Relaxed surfaces of HfScFe4 (P63mc)

Miller indices refer to the conventional cell with roughly a = 5.0 Å, c = 8.1 Å. A slab's termination, or an adsorbate's site, needn't be the most stable one. Unless it was free, the lattice is the bulk crystal's, which may come from another functional.

A (10-10) slab (24 Fe, 6 Hf and 6 Sc atoms, net moment 47.2 μB), relaxed in r2SCAN:
36
Lattice="4.9804 0 0 0 8.1254 0 0 0 26.5163" pbc="T T F"
Sc 0 7.671 7.404
Fe 2.49 6.055 7.549
Hf 0 4.543 7.569
Fe 1.211 2.048 8.283
Fe 3.77 2.048 8.283
Fe 2.49 0.012 8.915
Fe 2.49 4.051 8.949
Fe 1.225 6.094 9.632
Fe 3.756 6.094 9.632
Hf 0 0.488 10.35
Fe 2.49 2.028 10.405
Sc 0 3.559 10.403
Hf 2.49 4.568 11.83
Fe 0 6.097 11.802
Sc 2.49 7.618 11.807
Fe 1.25 2.03 12.549
Fe 3.731 2.03 12.549
Fe 0 0 13.248
Fe 0 4.063 13.268
Fe 1.25 6.093 13.968
Fe 3.731 6.093 13.968
Hf 2.49 0.505 14.686
Fe 0 2.035 14.714
Sc 2.49 3.555 14.709
Fe 2.49 6.09 16.112
Sc 0 7.622 16.113
Hf 0 4.551 16.167
Fe 1.225 2.032 16.884
Fe 3.756 2.032 16.884
Fe 2.49 4.075 17.601
Fe 2.49 8.114 17.567
Fe 1.211 6.111 18.233
Fe 3.77 6.111 18.233
Hf 0 0.48 18.948
Fe 2.49 1.992 18.968
Sc 0 3.608 19.112

A (0001) slab (16 Fe, 4 Hf and 4 Sc atoms, net moment 31 μB), relaxed in r2SCAN with the first 8 atoms held:
24
Lattice="4.9804 0 0 -2.4902 4.3132 0 0 0 29.7296" pbc="T T F"
Fe 0 0 12.074
Hf 0 2.875 12.576
Fe 1.251 0.722 14.104
Fe 3.729 0.722 14.104
Fe 2.49 2.868 14.104
Sc 0 2.875 15.625
Fe 0 0 16.136
Hf 2.49 1.438 16.639
Sc 0 2.875 7.489
Fe 0 0 8.039
Hf 2.49 1.438 8.634
Fe 0 1.45 10.028
Fe -1.235 3.588 10.028
Fe 1.235 3.588 10.028
Sc 2.49 1.438 11.598
Fe 0 1.445 18.17
Fe -1.239 3.591 18.17
Fe 1.239 3.591 18.17
Sc 2.49 1.438 19.674
Fe 0 0 20.214
Hf 0 2.875 20.773
Fe 1.257 0.726 22.146
Fe 3.723 0.726 22.146
Fe 2.49 2.861 22.146

A (10-12) slab (32 Fe, 8 Hf and 8 Sc atoms, net moment 61.9 μB), relaxed in r2SCAN with the first 18 atoms held:
48
Lattice="4.9804 0 0 0 11.8506 0 0 0 26.5812" pbc="T T F"
Hf 0 6.609 11.195
Fe 2.49 2.773 11.327
Fe 2.49 5.218 11.815
Fe 0 11.144 11.815
Fe 2.49 7.662 12.302
Sc 0 3.822 12.429
Fe 1.251 1.211 12.798
Fe 3.729 1.211 12.798
Hf 2.49 10.442 13.166
Sc 0 8.7 13.415
Fe 1.239 6.085 13.789
Fe 3.742 6.085 13.789
Hf 2.49 3.47 14.152
Fe 0 11.484 14.284
Fe 0 2.079 14.772
Fe 2.49 8.004 14.772
Fe 0 4.523 15.26
Sc 2.49 0.682 15.386
Sc 0 3.143 7.583
Fe 1.249 0.529 7.997
Fe 3.732 0.529 7.997
Hf 2.49 9.8 8.302
Fe 0 5.96 8.443
Fe 2.49 2.43 8.889
Fe 0 8.318 8.918
Sc 2.49 6.885 9.375
Fe 0 10.793 9.356
Fe 1.215 4.348 9.842
Fe 3.766 4.348 9.842
Hf 0 1.727 10.225
Sc 2.49 11.847 10.494
Fe 1.266 9.22 10.804
Fe 3.715 9.22 10.804
Fe 1.225 9.928 15.805
Fe 3.755 9.928 15.805
Hf 0 7.305 16.13
Sc 2.49 5.558 16.315
Fe 1.259 2.929 16.759
Fe 3.722 2.929 16.759
Hf 0 0.386 17.125
Fe 2.49 8.335 17.238
Fe 0 4.83 17.709
Fe 2.49 10.853 17.678
Fe 2.49 1.359 18.178
Sc 0 9.368 18.436
Fe 1.263 6.672 18.594
Fe 3.717 6.672 18.594
Hf 2.49 4.109 18.862

A (10-11) slab (24 Fe, 6 Hf and 6 Sc atoms, net moment 47.3 μB), relaxed in r2SCAN with the first 12 atoms held:
36
Lattice="4.9804 0 0 2.4902 9.1992 0 0 0 25.7942" pbc="T T F"
Sc 4.98 0.442 11.31
Fe 1.239 3.023 11.87
Fe 3.742 3.023 11.87
Fe 2.49 5.156 12.184
Fe 3.742 7.289 12.498
Fe 6.219 7.289 12.498
Hf 2.49 0.663 13.055
Hf 4.98 4.926 13.69
Fe 4.98 2.016 13.765
Fe 2.49 8.745 14.089
Fe 2.49 6.272 14.413
Sc 2.49 3.357 14.484
Sc 2.49 2.476 7.53
Fe 3.758 4.997 8.156
Fe 6.203 4.997 8.156
Fe 4.98 7.163 8.36
Fe 1.246 0.164 8.747
Fe 3.734 0.164 8.747
Hf 4.98 2.693 9.314
Hf 2.49 6.975 9.784
Fe 2.49 4.053 9.954
Fe 2.49 1.581 10.278
Fe 4.98 8.281 10.585
Sc 4.98 5.401 10.685
Sc 4.98 7.62 15.103
Fe 1.245 0.988 15.702
Fe 3.736 0.988 15.702
Fe 4.98 3.119 16.01
Fe 3.733 5.279 16.318
Fe 6.227 5.279 16.318
Hf 2.49 7.77 16.844
Hf 2.49 2.928 17.426
Fe 4.98 9.158 17.503
Fe 4.98 6.742 17.863
Fe 4.98 4.144 18.112
Sc 4.98 1.298 18.324

A (11-22) slab (40 Fe, 10 Hf and 10 Sc atoms, net moment 79.4 μB), relaxed in r2SCAN with the first 22 atoms held:
60
Lattice="8.6264 0 0 0 9.5303 0 0 0 24.817" pbc="T T F"
Fe 0 0.863 10.685
Fe 3.591 3.241 10.69
Fe 7.904 3.248 10.679
Fe 4.313 5.628 10.685
Fe 0.722 8.006 10.69
Fe 5.036 8.013 10.679
Hf 5.751 1.291 10.948
Hf 7.189 6.056 10.948
Fe 1.445 2.594 11.746
Fe 2.868 7.359 11.746
Sc 5.751 3.891 12.541
Sc 7.189 8.656 12.541
Fe 3.591 1.946 12.802
Fe 7.904 1.94 12.813
Fe 0 4.327 12.808
Fe 0.722 6.712 12.802
Fe 5.036 6.705 12.813
Fe 4.313 9.092 12.808
Hf 2.875 4.755 13.071
Hf 1.438 9.52 13.071
Fe 5.758 1.292 13.869
Fe 7.181 6.058 13.869
Fe 2.876 0.436 7.654
Fe 1.438 5.201 7.654
Sc 7.118 1.742 8.213
Sc 5.822 6.507 8.213
Fe 4.304 2.131 8.633
Fe 7.954 4.544 8.641
Fe 3.564 4.607 8.604
Fe 0.009 6.897 8.633
Fe 4.985 9.309 8.641
Fe 0.749 9.373 8.604
Hf 1.47 2.614 8.843
Hf 2.843 7.379 8.843
Fe 5.764 3.895 9.642
Fe 7.176 8.66 9.642
Sc 2.87 0.437 10.454
Sc 1.443 5.202 10.454
Sc 1.436 2.596 14.632
Sc 2.877 7.361 14.632
Fe 7.885 0.656 14.943
Fe 4.313 3.009 14.944
Fe 5.055 5.422 14.943
Fe 0 7.774 14.944
Fe 3.601 0.646 14.957
Fe 0.712 5.411 14.957
Hf 7.184 3.437 15.177
Hf 5.756 8.202 15.177
Fe 2.852 4.758 15.995
Fe 1.462 9.523 15.995
Sc 5.785 1.255 16.882
Sc 7.155 6.02 16.882
Fe 0.063 1.721 17.009
Fe 5 4.04 16.969
Fe 0.728 4.089 16.972
Fe 4.25 6.486 17.009
Fe 7.94 8.805 16.969
Fe 3.585 8.854 16.972
Hf 2.843 2.134 17.219
Hf 1.47 6.899 17.219

A (10-13) slab (40 Fe, 10 Hf and 10 Sc atoms, net moment 78.1 μB), relaxed in r2SCAN with the first 19 atoms held:
60
Lattice="4.9804 0 0 2.4902 15.2792 0 0 0 26.2729" pbc="T T F"
Fe 3.729 13.319 11.129
Fe 6.232 13.319 11.129
Sc 2.49 0.672 11.272
Fe 4.98 4.465 11.892
Fe 2.49 7.975 12.087
Fe 4.98 11.484 12.282
Hf 2.49 15.273 12.895
Fe 1.251 2.629 13.044
Fe 3.729 2.629 13.044
Sc 2.49 5.268 13.184
Fe 4.98 13.788 13.234
Hf 4.98 7.024 13.277
Fe 3.742 9.666 13.423
Fe 6.219 9.666 13.423
Sc 2.49 12.299 13.566
Fe 2.49 0.812 14.185
Fe 4.98 4.322 14.381
Fe 2.49 7.831 14.575
Hf 4.98 11.62 15.189
Fe 2.49 15.258 7.629
Fe 2.49 3.492 7.812
Hf 4.98 7.339 8.383
Sc 2.49 12.537 8.51
Fe 3.751 9.887 8.574
Fe 6.21 9.887 8.574
Fe 2.49 5.753 8.674
Hf 4.98 14.396 8.739
Fe 1.265 1.688 8.906
Fe 3.716 1.688 8.906
Sc 4.98 4.278 8.899
Fe 2.49 8.101 9.608
Fe 4.98 11.658 9.755
Fe 2.49 15.128 9.996
Hf 2.49 3.651 10.605
Fe 1.226 6.281 10.721
Fe 3.754 6.281 10.721
Sc 4.98 8.933 10.925
Fe 4.98 2.177 10.956
Hf 2.49 10.692 10.982
Sc 4.98 1.628 15.426
Fe 3.732 14.245 15.369
Fe 6.229 14.245 15.369
Fe 2.49 10.143 15.535
Hf 2.49 3.374 15.583
Fe 1.264 6.01 15.757
Fe 3.716 6.01 15.757
Sc 4.98 8.64 15.823
Fe 2.49 12.441 16.524
Fe 2.49 0.631 16.711
Fe 4.98 4.181 16.859
Hf 2.49 8.005 17.455
Fe 3.769 10.576 17.555
Fe 6.192 10.576 17.555
Hf 2.49 15.049 17.698
Fe 4.98 6.545 17.778
Sc 4.98 13.145 17.818
Fe 1.234 2.337 17.888
Fe 3.746 2.337 17.888
Sc 2.49 4.958 18.235
Fe 4.98 8.759 18.638

A (20-21) slab (40 Fe, 10 Hf and 10 Sc atoms, net moment 80.3 μB), relaxed in r2SCAN with the first 23 atoms held:
60
Lattice="4.9804 0 0 2.4902 16.8135 0 0 0 25.0747" pbc="T T F"
Fe 2.49 10.676 10.845
Hf 4.98 6.865 11.321
Hf 2.49 2.57 11.669
Fe 2.49 8.341 11.72
Fe 3.742 16.75 11.71
Fe 6.219 16.75 11.71
Fe 2.49 14.602 11.887
Fe 4.98 4.049 12.054
Sc 4.98 9.813 12.104
Fe 3.742 12.453 12.064
Fe 6.219 12.453 12.064
Sc 2.49 5.517 12.451
Fe 4.98 1.716 12.93
Hf 4.98 14.719 13.406
Fe 1.251 7.79 13.794
Fe 3.729 7.79 13.794
Hf 2.49 10.423 13.753
Fe 2.49 16.194 13.805
Fe 4.98 5.642 13.972
Fe 1.251 3.493 14.149
Fe 3.729 3.493 14.149
Fe 4.98 11.902 14.138
Sc 2.49 0.853 14.188
Fe 1.224 1.093 7.62
Fe 3.756 1.093 7.62
Hf 4.98 3.682 7.6
Fe 4.98 15.696 7.749
Fe 4.98 9.693 7.796
Fe 2.49 5.115 7.922
Sc 2.49 10.875 7.893
Fe 3.754 13.538 7.998
Fe 6.207 13.538 7.998
Sc 4.98 6.748 8.194
Fe 2.49 2.837 8.768
Hf 2.49 15.82 9.145
Fe 2.49 0.476 9.632
Fe 3.74 8.903 9.631
Fe 6.221 8.903 9.631
Hf 4.98 11.559 9.608
Fe 2.49 6.757 9.779
Sc 4.98 1.961 10.043
Fe 1.223 4.616 9.963
Fe 3.758 4.616 9.963
Fe 2.49 13.009 9.957
Sc 4.98 14.5 10.377
Sc 2.49 13.389 14.49
Fe 4.98 9.578 15.039
Hf 2.49 5.747 15.399
Hf 4.98 1.419 15.835
Fe 4.98 7.192 15.846
Fe 3.735 15.638 15.873
Fe 6.226 15.638 15.873
Fe 4.98 13.512 16.073
Fe 2.49 2.91 16.175
Fe 3.688 11.411 16.187
Fe 6.273 11.411 16.187
Sc 2.49 8.74 16.369
Sc 4.98 4.44 16.662
Fe 2.49 0.615 16.994
Hf 2.49 13.689 17.375
